Relaxed point defects in La4Y2O6P3Cu3 (Cmc21)

Each is one defect in a periodic cell, named by the atoms that it adds and removes. Nearby atoms may have rearranged, and its site needn't be the most stable one. Unless it was free, the lattice is the bulk crystal's, which may come from another functional.

Y in place of one O atom (Cu18La24O35P18Y13, charge +3), relaxed in r2SCAN:
108
Lattice="5.9707 10.3412 0 5.9707 -10.3412 0 0 0 -14.8835" pbc="T T T"
Y 5.973 -3.455 -14.212
O 2.121 1.048 -13.868
O 9.82 1.051 -13.867
O 5.969 1.342 -13.888
O 3.993 4.495 -13.927
O 7.948 4.494 -13.93
O 5.97 8.144 -13.858
O 3.959 -2.386 -13.818
O 7.987 -2.387 -13.816
Y 2.003 -1.177 -13.358
Y 9.942 -1.177 -13.357
Y 3.964 2.303 -13.35
Y 7.979 2.303 -13.35
La 5.972 -8.217 -13.26
La 5.972 5.743 -13.273
Y 3.59 -4.679 -13.1
Y 8.353 -4.681 -13.095
La 5.974 -0.796 -13.089
Cu 5.97 -5.672 -11.843
P 3.987 -6.876 -11.156
P 7.951 -6.872 -11.156
P 5.971 -3.434 -11.216
Cu 3.972 -2.282 -11.22
Cu 7.975 -2.282 -11.219
Cu 2.004 1.15 -11.189
Cu 9.942 1.149 -11.188
Cu 5.973 8.057 -11.187
P 3.963 0.033 -11.079
P 7.977 0.033 -11.075
P 5.971 3.445 -11.05
P 3.995 6.905 -11.11
P 7.948 6.905 -11.112
P 5.97 10.326 -11.108
Cu 5.973 1.203 -11.008
Cu 4.01 4.554 -11.045
Cu 7.936 4.554 -11.046
La 5.972 -8.043 -8.908
La 3.997 -4.595 -8.903
La 7.95 -4.597 -8.901
La 5.973 -1.178 -8.85
La 2.002 -1.144 -8.858
La 9.942 -1.141 -8.857
La 3.948 2.301 -8.836
La 7.992 2.3 -8.834
La 5.974 5.729 -8.831
O 5.971 -5.741 -8.228
O 3.986 -2.311 -8.177
O 7.958 -2.312 -8.175
O 1.972 1.142 -8.166
O 5.97 1.127 -8.195
O 9.972 1.145 -8.164
O 3.959 4.608 -8.177
O 7.988 4.607 -8.178
O 5.97 8.04 -8.187
O 5.972 -8.145 -6.397
O 3.897 -4.552 -6.394
O 8.049 -4.554 -6.394
O 5.971 -1.267 -6.39
O 2.091 -1.109 -6.394
O 9.852 -1.108 -6.392
O 3.891 2.346 -6.397
O 8.05 2.345 -6.394
O 5.973 5.606 -6.398
La 5.971 -5.753 -5.852
Y 3.985 -2.314 -5.909
Y 7.957 -2.314 -5.909
Y 1.98 1.142 -5.902
Y 9.962 1.141 -5.901
Y 3.973 4.589 -5.903
Y 7.972 4.59 -5.904
La 5.97 1.138 -5.823
La 5.97 8.031 -5.82
Cu 5.969 -8.085 -3.835
Cu 3.96 -4.604 -3.809
Cu 7.98 -4.605 -3.809
Cu 2.001 -1.153 -3.814
Cu 5.969 -1.179 -3.785
Cu 9.937 -1.153 -3.814
Cu 3.974 2.289 -3.772
Cu 7.964 2.289 -3.774
Cu 5.97 5.712 -3.755
P 5.973 -3.463 -3.671
P 3.981 -0.018 -3.652
P 7.962 -0.017 -3.65
P 2.011 3.416 -3.683
P 9.933 3.416 -3.685
P 3.983 6.864 -3.659
P 7.961 6.865 -3.657
P 5.972 10.326 -3.68
P 5.972 3.433 -3.61
La 5.968 -5.862 -1.675
La 3.902 -2.28 -1.572
La 8.041 -2.282 -1.572
La 2.006 1.12 -1.453
La 9.933 1.123 -1.452
La 5.967 1.151 -1.473
La 3.964 4.571 -1.468
La 7.972 4.568 -1.47
La 5.968 8.044 -1.447
O 3.975 2.286 -0.753
O 7.963 2.282 -0.753
O 5.971 5.728 -0.782
O 5.972 -8.045 -0.729
O 5.975 -1.368 -0.653
O 2.004 -1.186 -0.73
O 9.938 -1.183 -0.73
O 4.285 -4.586 -0.498
O 7.654 -4.59 -0.495

Y in place of one O atom (Cu18La24O35P18Y13, charge +5), loosely relaxed in r2SCAN:
108
Lattice="5.9707 10.3412 0 5.9707 -10.3412 0 0 0 -14.8835" pbc="T T T"
Y 5.968 -3.354 -14.457
O 3.886 -2.415 -13.885
O 8.056 -2.412 -13.885
O 2.093 1.055 -13.858
O 9.843 1.056 -13.855
O 5.97 1.354 -13.877
O 3.992 4.537 -13.909
O 7.948 4.536 -13.907
O 5.972 8.14 -13.874
Y 2.002 -1.181 -13.38
Y 9.943 -1.182 -13.378
Y 3.958 2.321 -13.354
Y 7.982 2.322 -13.354
La 5.969 -8.227 -13.259
La 5.97 5.758 -13.287
Y 3.595 -4.634 -13.053
Y 8.349 -4.633 -13.055
La 5.974 -0.778 -13.07
P 5.968 -3.498 -11.451
Cu 5.97 -5.76 -11.386
Cu 3.984 -2.299 -11.216
Cu 7.961 -2.302 -11.215
Cu 2.013 1.134 -11.191
Cu 9.932 1.131 -11.193
P 1.998 3.456 -11.212
P 9.94 3.455 -11.2
Cu 5.973 8.066 -11.171
P 3.972 0.015 -11.068
P 7.968 0.014 -11.063
P 4.001 6.914 -11.092
P 7.939 6.915 -11.091
P 5.97 10.329 -11.116
Cu 5.973 1.204 -11.01
P 5.971 3.445 -11.049
Cu 4.015 4.562 -11.036
Cu 7.928 4.563 -11.034
La 5.97 -8.069 -8.88
La 3.967 -4.592 -8.852
La 7.98 -4.588 -8.85
La 1.996 -1.138 -8.852
La 9.947 -1.14 -8.853
La 5.971 -1.167 -8.836
La 3.967 2.293 -8.831
La 7.982 2.294 -8.833
La 5.97 5.72 -8.818
O 5.975 -5.73 -8.262
O 3.995 -2.319 -8.191
O 7.946 -2.318 -8.189
O 5.972 1.112 -8.203
O 1.974 1.153 -8.174
O 9.971 1.151 -8.173
O 3.944 4.6 -8.175
O 7.998 4.603 -8.175
O 5.972 8.037 -8.189
O 5.972 -8.135 -6.407
O 3.892 -4.543 -6.384
O 8.053 -4.544 -6.382
O 5.971 -1.27 -6.379
O 2.101 -1.107 -6.389
O 9.842 -1.108 -6.389
O 3.909 2.335 -6.399
O 8.038 2.337 -6.4
O 5.972 5.598 -6.392
La 5.971 -5.75 -5.863
Y 3.982 -2.305 -5.91
Y 7.961 -2.305 -5.909
Y 1.987 1.148 -5.906
Y 9.956 1.147 -5.905
Y 3.98 4.578 -5.891
Y 7.964 4.578 -5.892
La 5.975 1.141 -5.82
La 5.971 8.028 -5.827
Cu 5.97 -8.088 -3.888
Cu 1.997 -1.144 -3.851
Cu 3.954 -4.598 -3.815
Cu 7.986 -4.599 -3.816
Cu 5.97 -1.179 -3.797
Cu 9.942 -1.144 -3.847
Cu 3.982 2.29 -3.774
Cu 7.958 2.289 -3.773
Cu 5.97 5.714 -3.758
P 2.023 3.414 -3.717
P 9.922 3.414 -3.72
P 5.973 10.333 -3.7
P 5.973 -3.462 -3.619
P 3.984 -0.009 -3.639
P 7.962 -0.01 -3.637
P 5.973 3.436 -3.6
P 3.987 6.867 -3.649
P 7.957 6.867 -3.648
La 5.966 -5.907 -1.771
La 3.846 -2.226 -1.643
La 8.097 -2.23 -1.643
La 1.992 1.14 -1.465
La 9.948 1.144 -1.463
La 5.966 1.162 -1.461
La 3.972 4.568 -1.454
La 7.97 4.565 -1.455
La 5.969 8.053 -1.469
O 1.988 -1.152 -0.756
O 9.954 -1.148 -0.754
O 5.973 5.725 -0.79
O 5.973 -8.032 -0.704
O 5.975 -1.345 -0.652
O 3.967 2.302 -0.739
O 7.971 2.299 -0.738
O 4.431 -4.764 -0.333
O 7.507 -4.762 -0.335

Y in place of one O atom (Cu18La24O35P18Y13, charge -1, atomic moments summing to 1.1 μB), relaxed in r2SCAN:
108
Lattice="5.9707 10.3412 0 5.9707 -10.3412 0 0 0 -14.8835" pbc="T T T"
Y 5.968 -3.548 -14.39
O 5.971 1.331 -13.886
O 4.005 4.403 -13.898
O 7.926 4.399 -13.903
O 4.002 -2.358 -13.762
O 7.94 -2.351 -13.755
O 2.106 1.073 -13.841
O 9.828 1.071 -13.836
O 5.973 8.209 -13.818
Y 2.019 -1.207 -13.374
Y 9.928 -1.21 -13.367
Y 3.976 2.274 -13.353
Y 7.964 2.273 -13.351
La 5.971 -8.199 -13.251
La 5.967 5.79 -13.328
Y 3.523 -4.599 -13.159
Y 8.414 -4.591 -13.156
La 5.972 -0.878 -13.11
Cu 5.971 -5.61 -11.928
Cu 3.967 -2.278 -11.217
Cu 7.981 -2.276 -11.214
Cu 2.007 1.169 -11.194
Cu 9.937 1.169 -11.195
Cu 5.975 8.081 -11.191
P 5.97 -10.334 -11.071
P 3.995 -6.849 -11.13
P 7.942 -6.844 -11.129
P 5.972 -3.421 -11.104
P 3.962 0.038 -11.054
Cu 4.012 4.564 -11.073
Cu 7.932 4.563 -11.075
P 4.008 6.92 -11.067
P 7.935 6.918 -11.068
P 7.978 0.039 -11.048
Cu 5.972 1.199 -11.028
P 5.97 3.45 -11.024
La 5.973 -8.024 -8.928
La 3.998 -4.59 -8.927
La 7.949 -4.592 -8.924
La 5.974 -1.179 -8.863
La 2.008 -1.141 -8.87
La 9.938 -1.137 -8.867
La 3.951 2.309 -8.851
La 7.994 2.31 -8.85
La 5.974 5.741 -8.848
O 5.971 -5.738 -8.224
O 3.979 -2.299 -8.165
O 7.966 -2.301 -8.163
O 1.974 1.149 -8.166
O 5.971 1.143 -8.182
O 9.972 1.152 -8.163
O 3.971 4.605 -8.165
O 7.973 4.606 -8.165
O 5.971 8.052 -8.177
O 5.975 -8.148 -6.422
O 8.048 -4.55 -6.42
O 3.897 -4.549 -6.427
O 5.972 -1.273 -6.417
O 2.092 -1.103 -6.412
O 9.854 -1.103 -6.411
O 3.891 2.343 -6.414
O 8.052 2.342 -6.413
O 5.973 5.618 -6.414
La 5.969 -5.742 -5.856
Y 3.987 -2.312 -5.903
Y 7.959 -2.311 -5.901
Y 1.984 1.142 -5.909
Y 9.96 1.144 -5.906
Y 3.975 4.594 -5.901
Y 7.97 4.593 -5.901
La 5.97 1.135 -5.817
La 5.972 8.031 -5.815
Cu 5.971 -8.094 -3.846
Cu 3.962 -4.605 -3.766
Cu 7.977 -4.605 -3.776
Cu 1.996 -1.161 -3.78
Cu 9.945 -1.159 -3.779
Cu 3.98 2.284 -3.75
Cu 7.96 2.283 -3.753
P 5.972 -3.461 -3.693
Cu 5.97 -1.186 -3.71
P 3.978 -0.031 -3.668
P 7.966 -0.03 -3.673
P 2.017 3.411 -3.729
P 5.972 3.428 -3.66
P 9.929 3.41 -3.735
Cu 5.969 5.703 -3.736
P 3.986 6.859 -3.694
P 7.958 6.86 -3.693
P 5.973 10.321 -3.697
La 5.968 -5.893 -1.716
La 3.851 -2.312 -1.515
La 8.094 -2.306 -1.512
La 5.967 1.121 -1.456
La 2.008 1.132 -1.441
La 9.931 1.13 -1.443
La 3.927 4.602 -1.418
La 8.005 4.604 -1.42
La 5.971 7.993 -1.383
O 3.984 2.246 -0.76
O 7.966 2.242 -0.761
O 5.97 5.634 -0.824
O 5.966 -8.053 -0.724
O 1.966 -1.096 -0.732
O 9.974 -1.093 -0.725
O 5.979 -1.426 -0.636
O 4.272 -4.661 -0.511
O 7.661 -4.641 -0.523

Y in place of one O atom (Cu18La24O35P18Y13, charge -3), loosely relaxed in r2SCAN:
108
Lattice="5.9707 10.3412 0 5.9707 -10.3412 0 0 0 -14.8835" pbc="T T T"
Y 5.968 -3.565 -14.357
O 5.969 1.334 -13.895
O 4.01 4.361 -13.899
O 7.919 4.357 -13.906
O 2.098 1.084 -13.833
O 9.84 1.082 -13.826
O 5.973 8.222 -13.8
O 4.026 -2.351 -13.72
O 7.919 -2.35 -13.701
Y 2.027 -1.224 -13.388
Y 9.924 -1.222 -13.38
Y 3.98 2.257 -13.365
Y 7.961 2.257 -13.365
La 5.971 -8.191 -13.253
La 5.97 5.84 -13.347
Y 3.468 -4.581 -13.181
Y 8.469 -4.576 -13.172
La 5.976 -0.874 -13.123
Cu 5.97 -5.585 -11.934
Cu 3.968 -2.276 -11.23
Cu 7.983 -2.274 -11.233
Cu 2.009 1.173 -11.197
Cu 9.936 1.173 -11.2
Cu 5.976 8.09 -11.186
P 5.97 -10.324 -11.061
P 3.993 -6.845 -11.115
P 7.943 -6.841 -11.114
P 5.972 -3.414 -11.068
P 3.964 0.04 -11.053
Cu 4.016 4.563 -11.074
Cu 7.928 4.563 -11.077
P 7.977 0.043 -11.047
Cu 5.971 1.202 -11.032
P 5.97 3.451 -11.014
P 4.012 6.923 -11.038
P 7.933 6.921 -11.041
La 5.974 -8.023 -8.934
La 3.998 -4.584 -8.94
La 7.95 -4.586 -8.937
La 5.974 -1.183 -8.867
La 2.007 -1.139 -8.877
La 9.936 -1.133 -8.873
La 3.951 2.313 -8.852
La 7.991 2.311 -8.851
La 5.976 5.749 -8.858
O 5.971 -5.744 -8.226
O 3.976 -2.287 -8.166
O 7.968 -2.29 -8.163
O 5.968 1.145 -8.177
O 1.975 1.155 -8.163
O 9.971 1.159 -8.16
O 3.975 4.6 -8.163
O 7.969 4.597 -8.162
O 5.968 8.057 -8.177
O 3.898 -4.548 -6.462
O 8.048 -4.547 -6.455
O 5.974 -8.146 -6.424
O 5.971 -1.275 -6.425
O 2.09 -1.099 -6.426
O 9.854 -1.101 -6.422
O 3.89 2.345 -6.417
O 8.052 2.343 -6.414
O 5.971 5.623 -6.423
La 5.968 -5.729 -5.862
Y 3.98 -2.316 -5.901
Y 7.961 -2.315 -5.9
Y 1.987 1.141 -5.907
Y 9.955 1.143 -5.904
Y 3.968 4.603 -5.901
Y 7.973 4.603 -5.901
La 5.967 1.131 -5.812
La 5.972 8.029 -5.817
Cu 5.971 -8.094 -3.853
Cu 1.995 -1.166 -3.769
Cu 9.949 -1.163 -3.779
Cu 7.961 2.284 -3.752
Cu 3.968 -4.603 -3.711
Cu 7.971 -4.6 -3.715
P 5.97 -3.456 -3.735
Cu 5.97 -1.19 -3.712
P 3.977 -0.035 -3.683
P 7.97 -0.036 -3.684
Cu 3.978 2.285 -3.746
P 2.016 3.416 -3.743
P 5.971 3.428 -3.677
P 9.929 3.412 -3.749
Cu 5.97 5.702 -3.732
P 3.986 6.857 -3.718
P 7.96 6.856 -3.725
P 5.975 10.321 -3.716
La 5.964 -5.882 -1.736
La 3.841 -2.322 -1.51
La 8.102 -2.321 -1.505
La 5.963 1.115 -1.472
La 2.01 1.133 -1.436
La 9.923 1.132 -1.439
La 3.912 4.616 -1.409
La 8.018 4.615 -1.417
La 5.969 7.968 -1.368
O 3.985 2.233 -0.768
O 7.972 2.227 -0.768
O 5.971 5.629 -0.841
O 5.97 -8.055 -0.722
O 1.952 -1.077 -0.734
O 9.999 -1.073 -0.73
O 5.986 -1.513 -0.624
O 4.3 -4.68 -0.46
O 7.634 -4.659 -0.462

Y in place of one O atom (Cu18La24O35P18Y13, charge +2, atomic moments summing to 0.7 μB), relaxed in r2SCAN:
108
Lattice="5.9707 10.3412 0 5.9707 -10.3412 0 0 0 -14.8835" pbc="T T T"
Y 5.97 -3.533 -14.326
O 2.121 1.055 -13.859
O 9.817 1.054 -13.858
O 5.971 1.335 -13.891
O 3.997 4.487 -13.912
O 7.944 4.487 -13.917
O 5.971 8.149 -13.854
O 3.942 -2.396 -13.824
O 8 -2.396 -13.819
Y 2.008 -1.177 -13.355
Y 9.937 -1.178 -13.353
La 5.97 -8.21 -13.252
Y 3.974 2.294 -13.346
Y 7.969 2.296 -13.347
La 5.971 5.737 -13.274
Y 3.587 -4.654 -13.097
Y 8.356 -4.654 -13.093
La 5.973 -0.867 -13.103
Cu 5.971 -5.658 -11.882
P 5.972 -3.43 -11.184
Cu 3.967 -2.284 -11.21
Cu 7.982 -2.283 -11.208
Cu 2.005 1.156 -11.189
Cu 9.941 1.156 -11.189
Cu 5.974 8.063 -11.188
P 3.991 -6.869 -11.146
P 7.949 -6.865 -11.147
P 3.96 0.031 -11.061
P 7.981 0.032 -11.058
P 5.971 3.439 -11.055
Cu 4.012 4.554 -11.05
Cu 7.935 4.554 -11.053
P 4.002 6.906 -11.103
P 7.941 6.906 -11.105
P 5.97 10.331 -11.103
Cu 5.973 1.191 -11.024
La 5.974 -8.038 -8.913
La 4 -4.595 -8.908
La 7.945 -4.597 -8.906
La 5.974 -1.177 -8.859
La 2.005 -1.142 -8.861
La 9.94 -1.137 -8.86
La 3.952 2.3 -8.842
La 7.99 2.299 -8.841
La 5.975 5.731 -8.833
O 5.97 -5.741 -8.222
O 3.982 -2.31 -8.174
O 7.963 -2.312 -8.172
O 1.974 1.144 -8.165
O 5.971 1.134 -8.188
O 9.972 1.149 -8.163
O 3.963 4.61 -8.175
O 7.984 4.608 -8.174
O 5.97 8.042 -8.185
O 5.973 -8.147 -6.404
O 3.898 -4.551 -6.395
O 8.047 -4.552 -6.394
O 5.972 -1.269 -6.401
O 2.092 -1.107 -6.395
O 9.853 -1.106 -6.394
O 3.892 2.347 -6.401
O 8.052 2.345 -6.399
O 5.973 5.61 -6.399
Y 3.988 -2.311 -5.911
Y 7.956 -2.311 -5.91
Y 1.982 1.145 -5.905
Y 9.961 1.145 -5.903
Y 3.973 4.59 -5.904
Y 7.971 4.589 -5.903
La 5.971 -5.754 -5.848
La 5.971 1.138 -5.822
La 5.97 8.032 -5.821
Cu 5.97 -8.088 -3.831
Cu 3.96 -4.602 -3.808
Cu 7.979 -4.603 -3.808
Cu 2.001 -1.151 -3.808
Cu 5.969 -1.176 -3.757
Cu 9.937 -1.151 -3.806
Cu 3.976 2.293 -3.765
Cu 7.963 2.292 -3.767
P 5.973 -3.46 -3.664
P 3.98 -0.014 -3.656
P 7.962 -0.014 -3.658
P 2.011 3.416 -3.691
P 9.934 3.416 -3.693
Cu 5.969 5.712 -3.749
P 3.984 6.865 -3.66
P 7.96 6.867 -3.659
P 5.972 10.326 -3.677
P 5.973 3.435 -3.62
La 5.969 -5.87 -1.672
La 3.889 -2.276 -1.567
La 8.048 -2.276 -1.564
La 5.97 1.141 -1.453
La 3.95 4.579 -1.456
La 7.984 4.58 -1.459
La 2.008 1.13 -1.445
La 9.928 1.128 -1.447
La 5.968 8.042 -1.437
O 3.978 2.282 -0.751
O 7.963 2.282 -0.753
O 5.97 5.713 -0.782
O 5.968 -8.052 -0.726
O 5.971 -1.367 -0.655
O 1.991 -1.162 -0.729
O 9.949 -1.162 -0.727
O 4.234 -4.601 -0.529
O 7.707 -4.602 -0.527

Y in place of one O atom (Cu18La24O35P18Y13, charge +4, atomic moments summing to 0.5 μB), relaxed in r2SCAN:
108
Lattice="5.9707 10.3412 0 5.9707 -10.3412 0 0 0 -14.8835" pbc="T T T"
Y 5.97 -3.403 -14.345
O 2.109 1.055 -13.865
O 9.831 1.057 -13.863
O 5.969 1.335 -13.881
O 3.981 4.521 -13.916
O 7.961 4.52 -13.918
O 5.97 8.139 -13.867
O 3.919 -2.399 -13.846
O 8.025 -2.4 -13.843
Y 2.001 -1.178 -13.369
Y 9.942 -1.177 -13.367
Y 3.963 2.312 -13.352
Y 7.978 2.312 -13.352
La 5.971 -8.22 -13.261
La 5.971 5.75 -13.283
Y 3.604 -4.655 -13.069
Y 8.339 -4.656 -13.067
La 5.974 -0.799 -13.067
Cu 5.971 -5.715 -11.561
P 5.969 -3.447 -11.311
P 3.975 -6.883 -11.175
P 7.964 -6.881 -11.18
Cu 3.971 -2.285 -11.209
Cu 7.975 -2.288 -11.208
Cu 2.005 1.143 -11.19
Cu 9.941 1.142 -11.191
Cu 5.973 8.061 -11.182
P 3.964 0.029 -11.074
P 7.977 0.028 -11.07
P 5.971 3.444 -11.052
P 3.999 6.907 -11.105
P 7.943 6.908 -11.105
P 5.97 10.328 -11.113
Cu 5.973 1.203 -11.009
Cu 4.014 4.557 -11.044
Cu 7.932 4.558 -11.044
La 5.973 -8.053 -8.894
La 3.98 -4.594 -8.878
La 7.965 -4.594 -8.877
La 2.001 -1.143 -8.855
La 9.943 -1.142 -8.855
La 5.973 -1.171 -8.845
La 3.956 2.295 -8.834
La 7.988 2.294 -8.834
La 5.973 5.727 -8.826
O 5.972 -5.735 -8.238
O 3.992 -2.316 -8.185
O 7.951 -2.316 -8.184
O 1.972 1.146 -8.169
O 5.971 1.122 -8.2
O 9.974 1.147 -8.168
O 3.954 4.603 -8.177
O 7.991 4.602 -8.177
O 5.971 8.04 -8.189
O 5.973 -8.143 -6.401
O 8.052 -4.55 -6.389
O 3.893 -4.549 -6.39
O 5.972 -1.266 -6.387
O 2.097 -1.11 -6.389
O 9.846 -1.11 -6.389
O 3.9 2.339 -6.398
O 8.043 2.339 -6.398
O 5.973 5.601 -6.396
La 5.971 -5.752 -5.858
Y 3.986 -2.311 -5.91
Y 7.957 -2.312 -5.91
Y 1.984 1.143 -5.905
Y 9.959 1.143 -5.904
Y 3.976 4.582 -5.899
Y 7.967 4.582 -5.899
La 5.972 1.14 -5.822
La 5.97 8.028 -5.824
Cu 5.969 -8.088 -3.866
Cu 3.955 -4.602 -3.818
Cu 7.985 -4.604 -3.819
Cu 5.97 -1.18 -3.788
Cu 1.999 -1.149 -3.833
Cu 9.939 -1.149 -3.831
Cu 3.98 2.287 -3.771
Cu 7.96 2.286 -3.772
Cu 5.97 5.71 -3.756
P 5.973 -3.463 -3.663
P 2.019 3.412 -3.702
P 9.925 3.412 -3.704
P 3.987 6.863 -3.655
P 7.957 6.864 -3.652
P 5.972 10.329 -3.687
P 3.983 -0.016 -3.641
P 7.961 -0.016 -3.639
P 5.972 3.432 -3.603
La 5.966 -5.877 -1.739
La 3.871 -2.259 -1.608
La 8.071 -2.265 -1.606
La 2.002 1.13 -1.456
La 9.94 1.135 -1.456
La 5.966 1.155 -1.466
La 3.964 4.57 -1.46
La 7.973 4.564 -1.462
La 5.965 8.049 -1.457
O 5.971 5.724 -0.786
O 5.974 -8.03 -0.72
O 1.995 -1.171 -0.744
O 9.943 -1.165 -0.743
O 3.974 2.296 -0.744
O 7.964 2.29 -0.744
O 5.975 -1.389 -0.642
O 4.348 -4.639 -0.453
O 7.589 -4.643 -0.45

Y in place of one O atom (Cu18La24O35P18Y13, charge -2, atomic moments summing to 0.4 μB), relaxed in r2SCAN:
108
Lattice="5.9707 10.3412 0 5.9707 -10.3412 0 0 0 -14.8835" pbc="T T T"
Y 5.965 -3.553 -14.395
O 5.971 1.353 -13.891
O 4.011 4.402 -13.891
O 7.915 4.398 -13.898
O 2.102 1.076 -13.84
O 9.839 1.074 -13.833
O 5.974 8.206 -13.802
O 4.003 -2.367 -13.742
O 7.945 -2.359 -13.731
Y 2.026 -1.211 -13.38
Y 9.925 -1.211 -13.373
Y 3.977 2.269 -13.361
Y 7.966 2.268 -13.362
La 5.974 -8.199 -13.257
La 5.968 5.791 -13.327
Y 3.52 -4.603 -13.157
Y 8.415 -4.591 -13.148
La 5.973 -0.875 -13.13
Cu 5.971 -5.609 -11.917
Cu 3.97 -2.277 -11.227
Cu 7.981 -2.273 -11.22
Cu 2.009 1.171 -11.194
Cu 9.937 1.172 -11.196
Cu 5.977 8.085 -11.196
P 5.97 -10.33 -11.066
P 3.996 -6.847 -11.124
P 7.942 -6.844 -11.121
P 5.974 -3.422 -11.087
P 3.964 0.038 -11.058
P 7.977 0.041 -11.053
Cu 4.013 4.564 -11.071
Cu 7.931 4.563 -11.072
P 4.01 6.921 -11.056
P 7.935 6.917 -11.061
Cu 5.972 1.199 -11.034
P 5.97 3.45 -11.017
La 5.974 -8.023 -8.926
La 4 -4.587 -8.931
La 7.947 -4.589 -8.925
La 5.973 -1.181 -8.866
La 2.007 -1.138 -8.874
La 9.938 -1.133 -8.871
La 3.952 2.312 -8.851
La 7.991 2.312 -8.849
La 5.975 5.742 -8.849
O 5.971 -5.742 -8.222
O 3.975 -2.293 -8.168
O 7.969 -2.295 -8.165
O 5.969 1.145 -8.18
O 1.975 1.153 -8.165
O 9.971 1.158 -8.162
O 3.972 4.606 -8.164
O 7.971 4.605 -8.164
O 5.97 8.054 -8.18
O 5.974 -8.147 -6.422
O 3.9 -4.549 -6.449
O 8.044 -4.549 -6.438
O 5.971 -1.275 -6.424
O 2.09 -1.099 -6.424
O 9.854 -1.099 -6.421
O 3.889 2.346 -6.417
O 8.052 2.345 -6.415
O 5.97 5.621 -6.42
La 5.966 -5.736 -5.852
Y 3.979 -2.313 -5.902
Y 7.961 -2.311 -5.9
Y 1.986 1.143 -5.906
Y 9.956 1.146 -5.903
Y 3.97 4.6 -5.898
Y 7.972 4.601 -5.898
La 5.967 1.136 -5.814
La 5.971 8.031 -5.818
Cu 5.971 -8.095 -3.841
Cu 1.997 -1.164 -3.775
Cu 9.947 -1.16 -3.781
Cu 7.958 2.285 -3.75
Cu 3.965 -4.605 -3.726
Cu 7.972 -4.601 -3.738
P 5.97 -3.458 -3.711
Cu 5.971 -1.187 -3.718
P 3.978 -0.031 -3.679
P 7.967 -0.032 -3.68
Cu 3.98 2.286 -3.745
P 2.017 3.413 -3.731
P 5.971 3.431 -3.668
P 9.927 3.41 -3.738
Cu 5.969 5.704 -3.735
P 3.986 6.86 -3.713
P 7.958 6.858 -3.724
P 5.975 10.32 -3.706
La 5.961 -5.895 -1.72
La 3.857 -2.306 -1.529
La 8.088 -2.302 -1.517
La 5.962 1.12 -1.467
La 2.018 1.126 -1.441
La 9.92 1.129 -1.442
La 3.916 4.612 -1.417
La 8.01 4.613 -1.424
La 5.971 7.992 -1.384
O 3.979 2.262 -0.759
O 7.982 2.253 -0.759
O 5.97 5.636 -0.822
O 5.974 -8.07 -0.722
O 1.944 -1.11 -0.73
O 10.001 -1.107 -0.726
O 5.987 -1.493 -0.63
O 4.279 -4.677 -0.481
O 7.653 -4.654 -0.489

Y in place of one P atom (Cu18La24O36P17Y13, charge +2), loosely relaxed in r2SCAN:
108
Lattice="5.9707 10.3412 0 5.9707 -10.3412 0 0 0 -14.8835" pbc="T T T"
O 5.818 8.055 -13.983
O 5.974 -5.668 -13.866
O 8.066 -2.353 -13.901
O 9.909 1.128 -13.854
O 6.021 1.281 -13.893
O 3.891 4.639 -13.934
O 8.076 4.556 -13.88
O 3.849 -2.303 -13.795
Y 1.774 -1.407 -13.54
O 2.644 0.75 -13.549
Y 4 -4.638 -13.393
Y 7.965 -4.592 -13.381
La 6.127 -1.176 -13.353
Y 9.937 -1.136 -13.383
Y 8.012 2.315 -13.372
Y 4.154 2.5 -13.434
La 5.952 5.727 -13.303
La 6.005 -8.045 -13.199
Y 3.675 -0.105 -11.77
Cu 5.981 -5.716 -11.172
Cu 3.999 -2.67 -11.171
Cu 8.017 -2.281 -11.176
Cu 5.992 1.188 -11.229
Cu 9.951 1.152 -11.196
Cu 3.985 4.617 -11.154
Cu 7.974 4.602 -11.21
P 5.978 10.316 -11.183
P 3.985 -6.863 -11.116
P 7.988 -6.839 -11.136
P 6.048 -3.433 -11.137
P 9.949 -3.435 -11.104
P 7.975 0.023 -11.131
P 5.98 3.471 -11.148
P 7.915 6.924 -11.134
Cu 5.945 8.057 -11.128
Cu 1.804 1.285 -10.767
La 7.985 -4.581 -8.852
La 9.925 -1.131 -8.86
La 3.957 2.298 -8.856
La 7.961 2.318 -8.871
La 5.95 5.721 -8.857
La 5.896 -8.014 -8.773
La 3.953 -4.597 -8.811
La 5.985 -1.166 -8.843
La 1.964 -1.128 -8.768
O 5.958 -5.717 -8.17
O 3.969 -2.276 -8.155
O 7.952 -2.288 -8.159
O 5.965 1.138 -8.211
O 3.97 4.596 -8.159
O 7.953 4.605 -8.159
O 5.935 8.038 -8.181
O 1.903 1.189 -8.092
O 9.922 1.155 -8.15
O 5.915 -8.115 -6.36
O 3.873 -4.531 -6.397
O 8.05 -4.54 -6.394
O 5.971 -1.258 -6.403
O 2.076 -1.087 -6.363
O 9.842 -1.089 -6.395
O 3.879 2.348 -6.389
O 8.038 2.361 -6.411
O 5.964 5.632 -6.401
Y 3.981 -2.291 -5.872
Y 7.953 -2.294 -5.882
Y 1.961 1.174 -5.859
Y 9.917 1.154 -5.867
Y 3.976 4.594 -5.889
Y 7.945 4.6 -5.88
La 5.958 -5.72 -5.789
La 5.967 1.154 -5.826
La 5.952 8.039 -5.81
Cu 5.965 -8.051 -3.765
Cu 3.963 -4.586 -3.758
Cu 7.959 -4.59 -3.794
Cu 5.974 -1.153 -3.765
Cu 2.003 -1.139 -3.796
Cu 9.927 -1.126 -3.803
Cu 3.97 2.308 -3.794
Cu 7.979 2.318 -3.765
Cu 5.967 5.729 -3.793
P 5.973 -10.328 -3.677
P 1.996 -3.452 -3.678
P 9.932 -3.453 -3.704
P 5.963 -3.437 -3.669
P 3.984 -0.006 -3.661
P 7.966 0.012 -3.673
P 1.992 3.437 -3.669
P 5.976 3.451 -3.685
P 3.982 -6.895 -3.647
La 5.893 8.025 -1.566
La 3.975 -2.296 -1.478
La 7.977 -2.303 -1.523
La 2.066 1.115 -1.512
La 5.999 1.187 -1.48
La 3.96 4.619 -1.526
La 7.982 4.596 -1.476
La 5.991 -5.756 -1.443
La 9.983 1.154 -1.447
O 7.933 -4.589 -0.759
O 1.904 -1.194 -0.81
O 5.992 -1.149 -0.787
O 9.911 -1.109 -0.766
O 3.983 2.347 -0.758
O 5.984 5.717 -0.804
O 6.133 -8.12 -0.663
O 4.01 -4.562 -0.739
O 7.999 2.299 -0.746
